Relaxed structures: Cmc21 Ge2ON2(100) on Immm Li2PdO2(011)

2 cells of Ge2ON2(100) on 4 of Li2PdO2(011), with [010] along [100]; the film is strained by +4.0% and −3.2% in the plane and −0.1% along its normal. The learned potential PET-MAD placed the film on the substrate, for up to three pairs of terminations. DFT then relaxed up to 6 Å on each side of the interface, with the rest of the substrate held and the rest of the film rigid, and the same atoms of each slab alone.

The interface (32 Ge, 56 Li, 32 N, 72 O and 28 Pd atoms), relaxed in r2SCAN+rVV10:
220
Lattice="-5.9769 0 0 0 -9.8902 0 0 0 56" pbc="T T F"
Li -4.474 -8.725 6.677
Li -1.486 -8.725 6.677
Li -5.969 -3.78 6.677
Li -2.98 -3.78 6.677
O -5.972 -7.637 7.105
O -2.984 -7.637 7.105
O -4.478 -2.692 7.105
O -1.49 -2.692 7.105
Pd -4.478 -6.331 7.593
Pd -1.49 -6.331 7.593
Pd -5.973 -1.386 7.593
Pd -2.984 -1.386 7.593
O -5.974 -5.039 8.094
O -2.985 -5.039 8.094
O -4.479 -0.093 8.094
O -1.491 -0.093 8.094
Li -5.973 -8.753 8.664
Li -2.985 -8.753 8.664
Li -4.479 -3.808 8.664
Li -1.491 -3.808 8.664
Li -5.973 -5.386 9.992
Li -2.984 -5.386 9.992
Li -4.478 -0.441 9.992
Li -1.49 -0.441 9.992
O -5.976 -9.079 10.525
O -2.987 -9.079 10.525
O -4.481 -4.134 10.525
O -1.493 -4.134 10.525
Pd -4.482 -7.793 11.033
Pd -1.494 -7.793 11.033
Pd -5.976 -2.848 11.033
Pd -2.988 -2.848 11.033
O -2.988 -6.51 11.543
O 0 -6.51 11.543
O -4.483 -1.564 11.543
O -1.494 -1.564 11.543
Li -4.483 -5.251 12.056
Li -1.494 -5.251 12.056
Li -2.988 -0.305 12.056
Li 0 -0.305 12.056
Li -2.988 -6.8 13.439
Li 0 -6.8 13.439
Li -4.483 -1.855 13.439
Li -1.494 -1.855 13.439
O -4.483 -5.542 13.952
O -1.494 -5.542 13.952
O -2.988 -0.596 13.952
O 0 -0.596 13.952
Pd -4.483 -9.202 14.476
Pd -1.494 -9.202 14.476
Pd -2.988 -4.257 14.476
Pd 0 -4.257 14.476
O -2.988 -7.918 14.999
O 0 -7.918 14.999
O -4.483 -2.973 14.999
O -1.494 -2.973 14.999
Li -4.483 -6.659 15.512
Li -1.494 -6.659 15.512
Li -2.988 -1.714 15.512
Li 0 -1.714 15.512
Li -2.988 -8.209 16.895
Li 0 -8.209 16.895
Li -4.483 -3.264 16.895
Li -1.494 -3.264 16.895
O -4.483 -6.95 17.409
O -1.494 -6.95 17.409
O -2.988 -2.005 17.409
O 0 -2.005 17.409
Pd -2.988 -5.665 17.932
Pd 0 -5.665 17.932
Pd -4.483 -0.72 17.932
Pd -1.494 -0.72 17.932
O -2.988 -9.326 18.455
O 0 -9.326 18.455
O -4.483 -4.381 18.455
O -1.494 -4.381 18.455
Li -4.483 -8.067 18.968
Li -1.494 -8.067 18.968
Li -2.988 -3.122 18.968
Li 0 -3.122 18.968
Li -2.988 -9.617 20.352
Li 0 -9.617 20.352
Li -4.483 -4.672 20.352
Li -1.494 -4.672 20.352
O -4.483 -8.358 20.865
O -1.494 -8.358 20.865
O -2.988 -3.413 20.865
O 0 -3.413 20.865
Pd -2.988 -7.074 21.388
Pd 0 -7.074 21.388
Pd -4.483 -2.128 21.388
Pd -1.494 -2.128 21.388
O -4.483 -5.789 21.911
O -1.494 -5.789 21.911
O -2.988 -0.844 21.911
O 0 -0.844 21.911
Li -4.483 -9.475 22.424
Li -1.494 -9.475 22.424
Li -2.988 -4.53 22.424
Li 0 -4.53 22.424
Li -4.483 -6.08 23.808
Li -1.494 -6.08 23.808
Li -2.988 -1.135 23.808
Li 0 -1.135 23.808
O -4.483 -9.766 24.321
O -1.494 -9.766 24.321
O -2.988 -4.821 24.321
O 0 -4.821 24.321
Pd -2.99 -8.482 24.828
Pd -0.003 -8.48 24.83
Pd -4.479 -3.534 24.838
Pd -1.493 -3.534 24.831
O -4.482 -7.192 25.33
O -0.002 -2.246 25.343
O -1.504 -7.2 25.352
O -2.977 -2.256 25.37
Li -2.996 -5.928 25.889
Li -0.022 -5.944 25.858
Li -4.459 -1.006 25.874
Li -1.49 -0.987 25.906
Li -4.511 -7.467 27.19
Li -5.964 -2.54 27.209
Li -1.545 -7.491 27.265
Li -2.926 -2.568 27.302
O -0.039 -6.262 27.726
O -3.016 -6.278 27.821
O -4.452 -1.329 27.752
O -1.463 -1.349 27.869
Pd -4.51 -4.979 28.244
Pd -5.953 -0.038 28.249
Pd -1.524 -4.982 28.269
Pd -2.96 -0.047 28.293
O -4.464 -8.675 28.597
O -0.026 -3.736 28.636
O -1.466 -8.671 28.749
O -3.012 -3.744 28.807
Li -0.026 -7.471 29.311
Li -4.463 -2.55 29.29
Li -3.386 -7.354 29.467
Li -1.015 -2.389 29.586
O -4.894 -6.668 30.52
O -5.473 -1.826 30.647
Ge -2.934 -9.502 31.908
Ge -4.801 -7.079 32.16
Ge -4.841 -2.051 32.205
N -3.116 -1.406 32.445
N -4.588 -8.826 32.591
N -4.664 -3.853 32.631
N -3.11 -6.366 32.653
Ge -3.09 -4.626 32.751
N -1.627 -3.777 33.234
N -1.642 -8.908 33.264
N -0.153 -6.365 33.263
N -0.081 -1.417 33.46
Ge -5.909 -9.514 33.627
Ge -1.769 -7.163 33.639
Ge -0.032 -4.611 33.622
Ge -1.817 -1.97 33.6
O -2.258 -6.59 35.24
O -5.535 -4.155 35.248
O -2.373 -1.699 35.248
O -5.549 -8.993 35.279
Ge -0.037 -9.539 36.875
Ge -1.858 -7.066 36.88
Ge -0.037 -4.593 36.875
Ge -1.858 -2.121 36.88
N -1.714 -8.841 37.178
N -0.188 -6.365 37.193
N -1.714 -3.896 37.178
N -0.188 -1.42 37.193
N -3.175 -6.367 37.946
N -3.175 -1.421 37.946
N -4.701 -8.841 37.956
N -4.701 -3.896 37.956
Ge -3.025 -9.538 38.26
Ge -4.846 -7.066 38.255
Ge -3.025 -4.593 38.26
Ge -4.846 -2.121 38.255
O -2.515 -9.105 39.891
O -5.295 -6.624 39.891
O -2.515 -4.16 39.891
O -5.295 -1.679 39.891
Ge -3.025 -9.539 41.522
Ge -4.846 -7.066 41.527
Ge -3.025 -4.593 41.522
Ge -4.846 -2.121 41.527
N -4.702 -8.841 41.825
N -3.176 -6.365 41.84
N -4.702 -3.896 41.825
N -3.176 -1.42 41.84
N -1.712 -8.841 42.602
N -0.187 -6.367 42.593
N -1.712 -3.896 42.602
N -0.187 -1.421 42.593
Ge -0.036 -9.538 42.907
Ge -1.857 -7.066 42.902
Ge -0.036 -4.593 42.907
Ge -1.857 -2.121 42.902
O -5.539 -9.105 44.541
O -2.284 -6.603 44.545
O -5.539 -4.16 44.541
O -2.284 -1.658 44.545
Ge -0.086 -9.499 46.176
Ge -1.852 -7.082 46.178
Ge -0.086 -4.554 46.176
Ge -1.852 -2.137 46.178
N -1.753 -8.85 46.458
N -1.753 -3.905 46.458
N -0.21 -6.319 46.561
N -0.21 -1.374 46.561
Ge -4.709 -7.097 47.136
Ge -4.709 -2.151 47.136
N -4.686 -8.835 47.19
N -3.147 -6.303 47.214
N -4.686 -3.89 47.19
N -3.147 -1.358 47.214
Ge -2.956 -9.483 47.799
Ge -2.956 -4.538 47.799
O -2.665 -9.075 49.357
O -2.665 -4.13 49.357

The strained slab of Cmc21 Ge2ON2(100) alone (32 Ge, 32 N and 16 O atoms), relaxed in r2SCAN+rVV10:
80
Lattice="-5.9769 0 0 0 -9.8902 0 0 0 32" pbc="T T F"
O -5.275 -6.491 6.603
O -5.276 -1.546 6.602
Ge -4.889 -6.976 8.116
Ge -4.889 -2.03 8.114
Ge -3.104 -9.543 8.727
N -4.662 -8.733 8.715
N -3.136 -6.336 8.696
Ge -3.104 -4.597 8.726
N -4.662 -3.786 8.715
N -3.137 -1.391 8.696
N -1.636 -8.755 9.334
N -1.636 -3.81 9.333
N -0.092 -6.347 9.5
N -0.092 -1.403 9.5
Ge -5.971 -9.52 9.724
Ge -1.769 -6.99 9.732
Ge -5.971 -4.574 9.724
Ge -1.769 -2.044 9.732
O -5.574 -9.01 11.362
O -2.328 -6.595 11.358
O -5.574 -4.064 11.362
O -2.328 -1.65 11.358
Ge -0.036 -9.51 12.987
Ge -1.857 -7.038 12.993
Ge -0.036 -4.565 12.987
Ge -1.857 -2.093 12.993
N -1.713 -8.813 13.29
N -0.188 -6.336 13.305
N -1.713 -3.868 13.29
N -0.188 -1.391 13.305
N -4.7 -8.812 14.068
N -3.175 -6.338 14.058
N -4.7 -3.867 14.068
N -3.175 -1.393 14.058
Ge -3.024 -9.51 14.372
Ge -4.845 -7.037 14.367
Ge -3.024 -4.564 14.372
Ge -4.845 -2.092 14.367
O -2.515 -9.076 16.003
O -5.295 -6.596 16.004
O -2.515 -4.131 16.003
O -5.295 -1.651 16.004
Ge -3.025 -9.51 17.634
Ge -4.846 -7.038 17.64
Ge -3.025 -4.565 17.634
Ge -4.846 -2.093 17.64
N -4.701 -8.813 17.937
N -4.701 -3.868 17.937
N -3.176 -6.336 17.952
N -3.176 -1.391 17.952
N -1.712 -8.812 18.715
N -0.186 -6.338 18.705
N -1.712 -3.867 18.715
N -0.186 -1.393 18.705
Ge -0.036 -9.51 19.019
Ge -1.857 -7.037 19.014
Ge -0.036 -4.564 19.019
Ge -1.857 -2.092 19.014
O -5.539 -9.076 20.653
O -2.283 -6.574 20.657
O -5.539 -4.131 20.653
O -2.283 -1.629 20.657
Ge -0.086 -9.47 22.288
Ge -1.852 -7.054 22.29
Ge -0.086 -4.525 22.288
Ge -1.852 -2.109 22.29
N -1.752 -8.822 22.57
N -1.752 -3.877 22.57
N -0.209 -6.29 22.673
N -0.209 -1.345 22.673
Ge -4.709 -7.068 23.248
Ge -4.709 -2.123 23.248
N -4.686 -8.807 23.302
N -3.146 -6.274 23.326
N -4.686 -3.862 23.302
N -3.146 -1.329 23.326
Ge -2.956 -9.455 23.911
Ge -2.956 -4.51 23.911
O -2.665 -9.046 25.469
O -2.665 -4.101 25.469
